Relaxed structures from a DFT study of a regular Si-Si bond near the interface of SiO2 on Si0.5Ge0.5(001) strained to Si

They can include metastable forms and reference structures, such as a clean host or a free molecule. Learned potentials proposed many of the starting structures, and made any amorphous part.

A reaction's end (FGe44H7O69Si89), relaxed in r2SCAN:
210
Lattice="10.8886 0 0 0 10.8886 0 0.5626 0.159 30.5215" pbc="T T T"
O 2.872 8.166 0.13
O 8.384 2.674 0.248
Si 4.401 4.153 0.621
Si 1.7 7.092 0.583
Si 3.945 9.325 0.62
Si 1.325 1.241 0.698
Si 9.147 9.104 0.746
Si 7.289 1.546 0.753
Si 9.45 3.789 0.841
Si 7.507 7.353 0.759
Si 2.807 5.402 1.863
Ge 5.628 8.236 1.94
Ge 5.728 2.806 2.037
Si 8.318 5.502 1.998
Ge 0.148 8.237 1.962
Si 2.823 10.886 1.995
Si 8.287 10.827 2.11
Ge 0.114 2.637 2.167
Ge 4.211 6.773 3.302
Ge 4.228 1.397 3.353
Si 1.541 4.089 3.389
Ge 9.723 6.798 3.427
Si 1.502 9.563 3.423
Si 7.026 4.166 3.468
Si 6.888 9.561 3.479
Ge 9.626 1.274 3.552
Si 2.887 8.188 4.74
Si 2.9 2.776 4.782
Ge 0.184 5.405 4.848
Ge 5.565 5.445 4.825
Si 8.317 8.202 4.79
Si 8.331 2.776 4.852
Ge 0.158 10.822 4.919
Ge 5.544 10.909 4.865
Ge 1.56 1.395 6.217
Ge 6.974 1.406 6.245
Si 4.206 4.096 6.231
Ge 1.581 6.828 6.212
Ge 6.984 6.834 6.218
Si 4.169 9.524 6.216
Si 9.675 4.08 6.255
Si 9.628 9.499 6.261
Si 2.888 5.439 7.638
Si 8.313 5.423 7.619
Ge 0.161 8.186 7.635
Ge 5.591 8.226 7.63
Si 2.853 10.872 7.622
Si 8.311 10.88 7.634
Ge 0.177 2.76 7.661
Ge 5.598 2.789 7.652
Ge 4.184 1.386 9.012
Si 1.562 4.103 9.049
Ge 9.654 6.795 9.027
Si 1.532 9.539 9.039
Si 6.973 9.564 9.039
Ge 9.652 1.366 9.059
Si 6.997 4.109 9.059
Ge 4.223 6.821 9.061
Ge 11.052 5.42 10.436
Si 8.303 8.187 10.407
Ge 5.571 10.91 10.413
Si 2.909 2.787 10.455
Si 8.322 2.769 10.469
Ge 5.626 5.434 10.477
Si 2.872 8.222 10.452
Ge 11.05 10.861 10.463
Ge 1.587 1.374 11.841
Si 9.627 9.503 11.806
Si 4.235 9.569 11.829
Ge 6.911 1.415 11.857
Si 4.232 4.123 11.893
Si 9.681 4.108 11.858
Ge 1.569 6.78 11.852
Ge 7.01 6.834 11.894
Si 8.218 10.808 13.146
Ge 11.106 2.791 13.226
Ge 10.987 8.137 13.201
Ge 5.541 8.2 13.25
Si 8.364 5.434 13.295
Si 2.971 5.495 13.313
Si 2.951 10.914 13.266
Ge 5.585 2.825 13.369
Ge 9.498 1.405 14.418
Si 1.559 9.463 14.474
Si 1.639 4.095 14.645
Si 6.938 9.522 14.647
Ge 4.213 1.408 14.818
Si 7.005 4.202 14.759
Ge 9.697 6.783 14.768
Ge 4.072 7.078 14.808
Si 11.058 10.968 15.48
Si 8.364 2.732 16.018
Ge 0.299 5.394 16.091
Ge 5.73 5.766 16.064
Si 8.218 8.15 16.079
Ge 5.688 10.895 16.134
Si 3.032 2.978 16.228
Si 2.458 8.513 16.419
O 1.04 1.012 16.459
H 10.375 10.127 16.649
Si 10.098 3.662 17.264
Si 7.327 1.17 17.42
Si 4.248 4.586 17.352
Si 1.835 6.545 17.497
F 1.328 9.309 17.453
Si 9.221 9.565 17.548
Si 4.109 9.745 17.462
Si 0.788 2.025 17.709
O 2.3 2.635 17.72
Ge 6.912 7.091 17.798
O 3.088 5.595 17.945
O 8.42 10.916 17.944
H 3.454 10.831 18.249
O 5.048 3.945 18.617
H 9.669 4.062 18.612
O 6.8 1.953 18.749
O 9.89 8.838 18.822
O 1.055 6.987 18.864
Si 5.404 8.548 18.934
O 11.196 1.155 18.99
Si 6.317 3.353 19.405
O 7.557 4.4 19.474
O 9.558 6.32 19.578
Si 10.614 7.551 19.555
Si 7.975 5.961 19.698
O 6.074 9.782 19.818
O 4.759 7.528 20.06
Si 10.923 1.189 20.586
O 5.822 3.073 20.899
O 9.334 1.137 20.973
O 11.029 8.077 21.024
O 0.673 2.565 21.116
O 0.701 10.732 21.216
O 4.663 0.743 21.287
O 7.664 6.308 21.263
Si 5.678 10.375 21.281
O 3.241 2.915 21.528
Si 4.545 7.655 21.667
Si 4.701 2.295 21.754
O 1.58 4.939 21.872
Si 10.941 9.421 21.921
O 7.046 10.899 21.943
Si 1.758 3.317 22.042
O 3.012 7.257 21.991
Si 8.614 0.256 22.145
O 4.936 9.176 22.093
O 9.366 9.712 22.187
O 5.469 6.645 22.517
Si 6.966 6.082 22.711
Si 2.304 6.05 22.803
O 6.96 4.518 23.148
O 5.194 2.479 23.288
O 0.81 9.174 23.321
O 1.455 2.811 23.544
O 8.79 1.007 23.559
O 3.443 5.221 23.604
O 1.307 6.665 23.91
O 7.663 6.933 23.899
Si 6.183 3.465 24.116
H 1.898 3.225 24.292
Si 0.65 8.035 24.457
O 9.99 7.739 24.712
Si 8.113 1.208 25.007
O 7.197 2.543 24.969
Si 3.902 5.113 25.139
O 5.312 4.337 25.165
Si 8.574 7.199 25.209
O 7.23 10.78 25.4
O 2.725 4.216 25.81
O 4.046 6.575 25.802
O 1.323 8.534 25.822
O 9.327 1.442 26.048
O 8.749 5.798 26.021
O 7.962 8.342 26.191
O 5.448 8.833 26.187
H 2.777 10.559 26.282
Si 6.897 9.547 26.41
O 0.775 2.678 26.677
Si 4.555 7.665 26.891
Si 2.13 9.407 26.919
Si 2.051 3.563 27.122
Si 10.172 2.234 27.166
O 9.382 3.614 27.515
Si 8.997 5.194 27.503
O 3.266 8.405 27.539
O 3.157 2.624 27.829
O 5.325 4.166 27.914
O 6.93 10.179 27.909
O 5.428 6.846 27.994
O 1.654 4.771 28.108
O 1.106 9.952 28.053
O 5.415 1.466 28.245
O 10.217 6.043 28.186
O 7.63 5.377 28.342
O 10.369 1.186 28.393
Si 4.604 2.836 28.514
Si 6.042 5.467 28.588
Si 6.184 0.24 28.987
Si 0.607 5.546 29.058
Si 11.039 10.759 29.078
O 9.926 9.742 29.688
O 1.425 6.743 29.775
H 7.768 7.286 29.85
O 5.119 10.224 29.811
O 7.274 0.92 29.963
O 4.448 3.141 30.1
O 10.924 4.492 30.129
H 2.447 2.297 30.21
O 5.758 5.407 30.192
O 0.977 0.318 30.39

A reaction's end (FGe44H7O69Si89), relaxed in r2SCAN:
210
Lattice="10.8886 0 0 0 10.8886 0 0.5626 0.159 30.5215" pbc="T T T"
O 2.863 8.154 0.13
O 8.379 2.663 0.248
Si 4.4 4.143 0.631
Si 1.691 7.08 0.584
Si 3.935 9.315 0.622
Si 1.319 1.237 0.708
Si 9.139 9.099 0.742
Si 7.283 1.538 0.76
Si 9.447 3.778 0.835
Si 7.502 7.344 0.754
Si 2.8 5.39 1.865
Ge 5.622 8.224 1.937
Ge 5.723 2.796 2.048
Si 8.314 5.491 1.992
Ge 0.14 8.228 1.96
Si 2.812 10.872 2.001
Si 8.28 10.817 2.113
Ge 0.106 2.63 2.173
Ge 4.207 6.759 3.301
Ge 4.22 1.383 3.356
Si 1.535 4.078 3.392
Ge 9.715 6.787 3.425
Si 1.492 9.547 3.427
Si 7.025 4.156 3.471
Si 6.881 9.548 3.479
Ge 9.622 1.259 3.555
Si 2.879 8.17 4.739
Si 2.891 2.761 4.786
Ge 0.175 5.392 4.848
Ge 5.559 5.43 4.828
Si 8.309 8.188 4.79
Si 8.325 2.76 4.853
Ge 0.148 10.805 4.926
Ge 5.535 10.893 4.866
Ge 1.553 1.378 6.221
Ge 6.967 1.389 6.244
Si 4.198 4.079 6.234
Ge 1.573 6.812 6.211
Ge 6.978 6.82 6.219
Si 4.159 9.505 6.214
Si 9.669 4.062 6.255
Si 9.615 9.48 6.269
Si 2.874 5.418 7.639
Si 8.305 5.404 7.615
Ge 0.154 8.165 7.638
Ge 5.581 8.21 7.63
Si 2.845 10.849 7.622
Si 8.294 10.862 7.641
Ge 0.165 2.739 7.663
Ge 5.589 2.769 7.654
Ge 4.186 1.352 9.011
Ge 9.654 6.761 9.027
Si 1.518 9.524 9.042
Ge 9.64 1.345 9.062
Si 1.553 4.078 9.052
Si 6.99 4.091 9.055
Ge 4.21 6.804 9.056
Si 6.954 9.545 9.05
Si 2.894 2.741 10.442
Si 2.861 8.205 10.448
Si 8.306 8.165 10.39
Ge 5.557 10.888 10.445
Si 8.312 2.752 10.468
Ge 5.61 5.415 10.468
Ge 11.038 5.38 10.452
Ge 11.034 10.84 10.471
Ge 1.545 6.778 11.843
Si 9.607 9.476 11.809
Ge 1.569 1.354 11.851
Ge 6.919 1.402 11.869
Si 4.228 4.068 11.862
Si 9.669 4.064 11.882
Ge 7.013 6.812 11.865
Si 4.176 9.567 11.855
Si 2.916 5.409 13.249
Ge 10.965 8.115 13.209
Ge 5.592 8.239 13.199
Si 8.231 10.802 13.159
Ge 11.078 2.725 13.261
Si 8.348 5.414 13.285
Si 2.873 10.886 13.32
Ge 5.569 2.795 13.37
Ge 9.61 1.243 14.494
Ge 4.274 6.84 14.622
Si 1.467 9.44 14.554
Si 1.602 4.071 14.651
Si 7.026 4.149 14.744
Si 6.937 9.532 14.656
Ge 4.187 1.39 14.82
Ge 9.65 6.775 14.761
Si 10.938 10.716 15.854
Si 8.384 2.655 15.959
Si 2.814 8.163 15.963
Ge 11.141 5.383 16.092
Ge 5.821 5.709 16.127
Si 8.269 8.228 16.083
Si 3.035 2.99 16.216
Ge 5.644 10.874 16.156
O 1.072 0.894 16.564
Si 10.082 3.609 17.246
Si 3.989 9.617 17.331
Si 7.326 1.161 17.412
Si 4.239 4.596 17.363
Si 1.839 6.58 17.398
Si 9.445 9.748 17.364
Si 0.81 2.005 17.712
O 2.306 2.65 17.706
Ge 6.926 7.203 17.78
O 3.075 5.63 17.913
H 3.077 10.638 17.902
O 8.427 10.929 17.915
H 9.646 3.997 18.599
O 6.82 2.008 18.715
O 5.011 3.962 18.651
O 1.113 7.192 18.722
O 10.012 8.963 18.695
Si 5.313 8.578 18.904
O 0.362 1.197 19.048
Si 6.328 3.395 19.389
O 7.542 4.479 19.426
O 9.591 6.408 19.449
Si 10.637 7.657 19.438
Si 8.006 6.035 19.648
O 5.913 9.871 19.743
O 4.786 7.524 20.054
F 2.838 9.646 20.264
Si 10.934 1.245 20.624
H 2.161 10.206 20.616
O 5.874 3.077 20.892
O 11.015 8.119 20.946
O 9.354 1.182 20.994
O 0.702 2.591 21.185
O 7.762 6.338 21.241
O 0.711 10.752 21.238
Si 5.63 10.408 21.25
O 4.631 0.783 21.362
O 3.282 2.99 21.522
Si 4.582 7.669 21.66
Si 4.733 2.347 21.766
O 7.04 10.935 21.828
O 1.596 4.973 21.911
Si 10.905 9.412 21.901
O 3.058 7.274 22.029
Si 8.588 0.277 22.116
Si 1.806 3.358 22.078
O 5.017 9.172 22.106
O 9.341 9.73 22.146
O 5.525 6.636 22.472
Si 7.033 6.11 22.678
Si 2.342 6.075 22.837
O 7.037 4.549 23.141
O 5.225 2.556 23.297
O 0.778 9.158 23.289
O 8.743 0.993 23.547
O 1.542 2.826 23.578
O 3.474 5.23 23.628
O 1.346 6.688 23.946
O 7.716 6.973 23.87
Si 6.237 3.522 24.117
H 1.998 3.228 24.325
Si 0.673 8.056 24.47
O 10.026 7.746 24.774
Si 8.106 1.218 25.009
O 7.225 2.575 24.976
O 5.383 4.409 25.17
Si 3.94 5.123 25.16
Si 8.586 7.217 25.212
O 7.206 10.806 25.418
O 2.79 4.186 25.826
O 4.033 6.585 25.83
O 1.377 8.621 25.789
O 9.345 1.434 26.024
O 8.727 5.811 26.021
O 7.96 8.364 26.179
O 5.443 8.838 26.2
Si 6.889 9.559 26.416
H 2.831 10.611 26.363
O 0.784 2.681 26.661
Si 4.553 7.672 26.914
Si 2.156 9.445 26.942
Si 10.179 2.234 27.147
Si 2.06 3.558 27.123
O 9.382 3.611 27.487
Si 8.986 5.189 27.495
O 3.267 8.416 27.564
O 3.137 2.611 27.863
O 5.297 4.166 27.92
O 6.927 10.176 27.92
O 5.429 6.846 28.009
O 1.645 4.78 28.084
O 1.101 9.957 28.06
O 5.41 1.462 28.246
O 10.203 6.036 28.186
O 7.619 5.353 28.337
O 10.368 1.192 28.379
Si 4.593 2.828 28.526
Si 6.033 5.458 28.594
Si 6.175 0.236 28.994
Si 0.598 5.536 29.051
Si 11.03 10.767 29.079
O 9.917 9.749 29.686
O 1.415 6.729 29.776
H 7.764 7.274 29.845
O 5.106 10.22 29.814
O 7.261 0.915 29.972
O 4.455 3.125 30.114
O 10.922 4.47 30.115
H 2.452 2.296 30.23
O 5.757 5.394 30.198
O 0.962 0.328 30.392

A reaction's end (FGe44H7O69Si89), relaxed in r2SCAN:
210
Lattice="10.8886 0 0 0 10.8886 0 0.5626 0.159 30.5215" pbc="T T T"
O 2.886 8.146 0.121
O 8.405 2.655 0.246
Si 4.424 4.135 0.625
Si 1.712 7.073 0.572
Si 3.959 9.307 0.609
Si 1.333 1.242 0.697
Si 7.524 7.338 0.746
Si 9.163 9.091 0.733
Si 7.309 1.531 0.758
Si 9.469 3.774 0.834
Si 2.822 5.384 1.855
Ge 0.164 8.221 1.95
Ge 5.645 8.22 1.929
Ge 5.75 2.791 2.041
Si 8.335 5.488 1.985
Si 2.835 10.871 1.977
Si 8.308 10.809 2.107
Ge 0.131 2.632 2.173
Ge 4.241 1.378 3.341
Ge 4.234 6.752 3.291
Si 1.561 4.078 3.389
Ge 9.739 6.782 3.416
Si 1.524 9.544 3.407
Ge 9.651 1.251 3.549
Si 7.052 4.149 3.463
Si 6.906 9.543 3.472
Si 2.907 8.168 4.723
Si 2.919 2.757 4.777
Si 8.353 2.753 4.843
Ge 0.198 5.391 4.842
Ge 5.588 5.425 4.818
Si 8.336 8.184 4.783
Ge 0.188 10.797 4.911
Ge 5.557 10.891 4.854
Ge 1.583 1.373 6.212
Ge 6.99 1.386 6.231
Si 4.227 4.076 6.223
Si 9.694 4.057 6.247
Ge 1.599 6.815 6.196
Ge 7.007 6.813 6.21
Si 4.185 9.501 6.202
Si 9.656 9.475 6.253
Ge 5.618 2.768 7.646
Si 2.903 5.424 7.62
Si 8.33 5.396 7.611
Ge 0.18 8.154 7.635
Ge 5.611 8.207 7.615
Si 2.872 10.842 7.614
Si 8.34 10.865 7.611
Ge 0.195 2.736 7.65
Ge 4.221 1.342 9
Si 1.586 4.081 9.028
Ge 9.69 6.738 9.029
Ge 4.235 6.807 9.043
Si 1.538 9.523 9.034
Si 7.023 9.529 9.007
Ge 9.658 1.356 9.052
Si 7.011 4.092 9.058
Si 2.924 2.749 10.413
Si 8.335 8.141 10.382
Si 2.889 8.208 10.437
Ge 5.657 10.89 10.384
Si 8.344 2.769 10.478
Ge 5.626 5.419 10.465
Ge 11.071 5.35 10.458
Ge 11.036 10.836 10.453
Ge 1.565 1.382 11.795
Ge 1.571 6.766 11.831
Si 9.617 9.464 11.801
Si 4.289 9.569 11.764
Ge 6.963 1.403 11.87
Si 4.249 4.063 11.857
Si 9.694 4.063 11.927
Ge 7.043 6.792 11.873
Si 3.021 0.08 13.128
Si 2.924 5.387 13.249
Ge 10.998 8.12 13.192
Ge 5.615 8.223 13.192
Si 8.236 10.776 13.17
Ge 11.075 2.672 13.302
Si 8.377 5.434 13.343
Ge 5.618 2.811 13.362
Si 1.722 9.461 14.268
Ge 9.633 1.133 14.565
Ge 4.326 6.788 14.61
Si 1.564 4.091 14.665
Si 6.886 9.561 14.678
Ge 4.154 1.461 14.769
Si 7.085 4.09 14.798
Ge 9.638 6.868 14.815
Si 0.365 10.63 15.642
Si 2.818 8.138 15.848
Si 8.375 2.512 16.056
Ge 11.057 5.364 16.108
Ge 5.492 10.887 16.12
Si 3.025 3.052 16.224
Ge 5.85 5.671 16.157
Si 8.254 8.365 16.158
O 1.144 0.786 16.593
F 11.048 9.28 16.58
Si 10.085 3.525 17.279
Si 1.72 6.669 17.324
Si 3.914 9.545 17.316
H 9.93 0.125 17.363
Si 4.162 4.71 17.408
Si 7.056 1.151 17.489
Si 0.846 1.926 17.718
O 2.32 2.619 17.692
Si 9.076 9.879 17.741
Ge 6.926 7.205 17.789
O 2.978 5.758 17.872
H 2.97 10.465 18.006
O 7.823 10.807 18.26
O 6.48 2.149 18.629
H 9.671 3.898 18.648
O 0.975 7.385 18.593
O 4.854 4.206 18.796
Si 5.254 8.524 18.892
O 9.708 9.002 18.973
O 0.462 1.182 19.098
Si 6.169 3.515 19.424
O 7.471 4.497 19.43
O 9.591 6.376 19.474
Si 10.553 7.698 19.485
Si 7.996 6.035 19.661
O 5.742 9.849 19.738
O 4.706 7.487 20.05
Si 10.969 1.176 20.663
O 9.362 1.07 20.942
O 5.793 3.129 20.931
O 11.07 8.083 20.974
O 0.635 2.553 21.27
O 7.755 6.343 21.253
Si 5.606 10.362 21.265
O 0.747 10.722 21.292
O 4.666 0.772 21.41
O 3.229 2.915 21.603
Si 4.544 7.622 21.662
Si 4.706 2.334 21.819
O 7.072 10.768 21.784
Si 10.977 9.385 21.936
O 1.571 4.924 21.955
O 3.023 7.224 22.031
Si 8.609 0.188 22.093
Si 1.754 3.307 22.145
O 4.925 9.143 22.099
O 9.405 9.673 22.222
O 5.514 6.615 22.465
Si 7.025 6.1 22.686
Si 2.332 6.024 22.864
O 7.041 4.538 23.142
O 5.235 2.537 23.337
O 0.852 9.101 23.324
O 8.697 0.987 23.49
O 3.497 5.199 23.63
O 1.496 2.814 23.659
O 7.687 6.967 23.885
O 1.368 6.629 24.004
Si 6.257 3.513 24.134
H 1.989 3.217 24.381
Si 0.686 8.006 24.497
O 10.027 7.703 24.738
Si 8.128 1.208 24.978
O 7.255 2.572 24.987
O 5.41 4.408 25.186
Si 3.964 5.115 25.165
Si 8.589 7.2 25.207
O 7.237 10.797 25.412
O 2.816 4.183 25.841
O 4.058 6.585 25.818
O 1.34 8.551 25.853
O 9.395 1.423 25.963
O 8.727 5.792 26.015
O 7.992 8.357 26.181
O 5.475 8.833 26.198
H 2.814 10.562 26.304
Si 6.922 9.553 26.412
O 0.813 2.671 26.669
Si 4.584 7.666 26.906
Si 2.164 9.413 26.943
Si 10.2 2.215 27.115
Si 2.089 3.544 27.132
O 9.392 3.585 27.461
Si 9.004 5.164 27.482
O 3.3 8.409 27.561
O 3.168 2.591 27.86
O 5.322 4.154 27.919
O 6.964 10.17 27.915
O 5.462 6.834 27.997
O 1.681 4.761 28.101
O 1.15 9.958 28.084
O 5.444 1.453 28.244
O 10.23 6.008 28.163
O 10.366 1.162 28.344
O 7.648 5.332 28.344
Si 4.623 2.814 28.525
Si 6.061 5.447 28.589
Si 6.207 0.225 28.989
Si 0.62 5.525 29.045
Si 11.044 10.762 29.072
O 9.938 9.733 29.676
O 1.429 6.726 29.767
H 7.787 7.265 29.837
O 5.136 10.204 29.8
O 7.289 0.902 29.974
O 4.481 3.112 30.112
O 10.94 4.467 30.115
H 2.465 2.297 30.215
O 5.777 5.389 30.193
O 0.945 0.352 30.394

A reaction's end (FGe44H7O69Si89), relaxed in r2SCAN:
210
Lattice="10.8886 0 0 0 10.8886 0 0.5626 0.159 30.5215" pbc="T T T"
O 2.866 8.148 0.137
O 8.381 2.657 0.253
Si 4.394 4.135 0.634
Si 1.694 7.073 0.591
Si 3.937 9.31 0.628
Si 1.317 1.23 0.709
Si 9.139 9.092 0.747
Si 7.284 1.532 0.763
Si 9.451 3.771 0.841
Si 7.5 7.339 0.76
Si 2.799 5.385 1.873
Ge 5.622 8.22 1.944
Ge 5.721 2.789 2.049
Si 8.314 5.486 1.994
Ge 0.14 8.221 1.964
Si 2.812 10.868 2.003
Si 8.28 10.811 2.117
Ge 0.108 2.623 2.18
Ge 4.206 6.756 3.308
Ge 4.218 1.379 3.36
Si 1.534 4.075 3.399
Ge 9.713 6.782 3.429
Si 1.49 9.544 3.431
Si 7.022 4.151 3.472
Si 6.88 9.545 3.485
Ge 9.62 1.255 3.56
Si 2.878 8.168 4.744
Si 2.89 2.758 4.791
Ge 5.559 5.427 4.833
Si 8.308 8.185 4.795
Si 8.323 2.757 4.856
Ge 0.172 5.39 4.854
Ge 0.147 10.801 4.931
Ge 5.533 10.891 4.871
Ge 1.551 1.377 6.226
Ge 6.964 1.389 6.249
Si 4.197 4.078 6.239
Ge 1.57 6.811 6.216
Ge 6.976 6.818 6.224
Si 4.157 9.504 6.219
Si 9.665 4.06 6.259
Si 9.613 9.478 6.274
Si 2.872 5.418 7.644
Si 8.303 5.403 7.621
Ge 0.151 8.164 7.644
Ge 5.58 8.209 7.635
Si 2.843 10.849 7.628
Si 8.292 10.861 7.645
Ge 0.163 2.739 7.667
Ge 5.587 2.768 7.659
Ge 4.183 1.354 9.018
Ge 9.651 6.762 9.034
Si 1.514 9.525 9.047
Ge 9.637 1.345 9.067
Si 1.55 4.079 9.057
Si 6.987 4.092 9.061
Ge 4.208 6.805 9.061
Si 6.951 9.546 9.055
Si 2.891 2.744 10.448
Si 8.303 8.168 10.396
Si 8.309 2.753 10.473
Ge 5.607 5.416 10.473
Ge 11.037 5.382 10.457
Si 2.859 8.207 10.453
Ge 11.031 10.842 10.476
Ge 5.555 10.89 10.451
Ge 1.545 6.78 11.848
Si 9.604 9.481 11.814
Ge 1.565 1.358 11.857
Ge 6.916 1.404 11.877
Si 4.225 4.071 11.87
Si 9.665 4.066 11.886
Ge 7.008 6.815 11.87
Si 4.172 9.571 11.86
Ge 10.968 8.122 13.211
Ge 5.587 8.244 13.202
Si 8.229 10.806 13.167
Ge 11.074 2.73 13.268
Si 2.915 5.414 13.258
Si 8.344 5.416 13.287
Si 2.87 10.891 13.327
Ge 5.563 2.795 13.378
Ge 9.606 1.25 14.503
Ge 4.269 6.852 14.631
Si 1.464 9.448 14.562
Si 1.599 4.076 14.658
Si 7.021 4.152 14.745
Si 6.928 9.538 14.661
Ge 4.178 1.393 14.833
Ge 9.65 6.78 14.756
Si 10.937 10.727 15.864
Si 8.376 2.662 15.965
Si 2.81 8.175 15.978
Ge 11.134 5.389 16.092
Ge 5.82 5.714 16.128
Si 8.274 8.234 16.074
Si 3.024 2.994 16.229
Ge 5.635 10.876 16.167
O 1.074 0.897 16.58
Si 10.077 3.618 17.245
Si 7.317 1.167 17.418
Si 4.235 4.605 17.365
Si 1.831 6.584 17.399
Si 4.001 9.605 17.361
Si 9.438 9.756 17.362
Si 0.798 2.01 17.727
O 2.294 2.66 17.719
Ge 6.958 7.189 17.776
O 3.072 5.641 17.919
O 8.414 10.93 17.916
H 3.106 10.615 17.981
O 5.015 3.977 18.649
H 9.64 4.018 18.595
O 6.809 2.01 18.722
O 1.113 7.189 18.737
O 9.995 8.958 18.688
Si 5.357 8.56 18.907
O 11.204 1.214 19.052
Si 6.322 3.399 19.396
O 7.545 4.475 19.444
Si 10.635 7.676 19.448
O 9.6 6.423 19.506
Si 8.011 6.029 19.666
O 5.928 9.869 19.745
O 4.885 7.485 20.072
F 2.705 9.266 20.143
H 2.313 8.486 20.475
Si 10.896 1.286 20.634
O 5.843 3.087 20.893
O 11.09 8.186 20.926
O 9.301 1.231 20.985
O 0.645 2.668 21.148
Si 5.624 10.424 21.242
O 4.605 0.784 21.318
O 7.744 6.331 21.256
O 0.655 10.851 21.311
O 3.247 2.989 21.517
Si 4.697 2.343 21.749
Si 4.636 7.663 21.667
O 7.012 10.964 21.848
O 1.598 5.006 21.892
Si 10.9 9.485 21.89
O 3.084 7.266 21.965
Si 8.574 0.285 22.097
Si 1.768 3.382 22.053
O 4.999 9.186 22.092
O 9.305 9.723 22.075
O 5.544 6.66 22.54
Si 7.047 6.096 22.704
Si 2.355 6.091 22.82
O 7.02 4.532 23.147
O 5.194 2.538 23.282
O 0.727 9.194 23.297
O 8.763 0.951 23.551
O 1.486 2.866 23.555
O 3.481 5.251 23.618
O 1.378 6.741 23.918
O 7.763 6.947 23.882
Si 6.215 3.491 24.107
H 1.963 3.246 24.3
Si 0.679 8.087 24.469
O 10.057 7.724 24.828
Si 8.109 1.194 25.001
O 7.21 2.54 24.95
O 5.361 4.371 25.167
Si 3.934 5.115 25.155
Si 8.608 7.199 25.237
O 7.213 10.783 25.42
O 2.765 4.191 25.809
O 4.044 6.568 25.838
O 1.411 8.659 25.771
O 9.336 1.432 26.026
O 8.73 5.79 26.042
O 7.964 8.346 26.193
O 5.448 8.824 26.204
Si 6.895 9.543 26.423
H 2.864 10.626 26.416
O 0.781 2.67 26.663
Si 4.559 7.659 26.92
Si 2.175 9.45 26.955
Si 2.056 3.553 27.115
Si 10.177 2.222 27.15
O 9.384 3.597 27.508
Si 8.99 5.174 27.517
O 3.272 8.4 27.569
O 3.146 2.612 27.844
O 5.308 4.16 27.923
O 6.927 10.167 27.925
O 5.439 6.839 28.017
O 1.647 4.77 28.085
O 1.107 9.939 28.071
O 10.206 6.025 28.202
O 5.41 1.456 28.253
O 10.369 1.173 28.377
O 7.626 5.341 28.362
Si 4.595 2.824 28.525
Si 6.039 5.451 28.605
Si 6.176 0.23 28.998
Si 0.606 5.525 29.06
Si 11.031 10.752 29.084
O 9.916 9.736 29.69
O 1.424 6.718 29.782
O 5.107 10.214 29.819
H 7.759 7.273 29.851
O 7.264 0.908 29.975
O 4.444 3.124 30.111
O 10.934 4.458 30.126
H 2.445 2.283 30.224
O 5.752 5.389 30.207
O 0.955 0.319 30.4
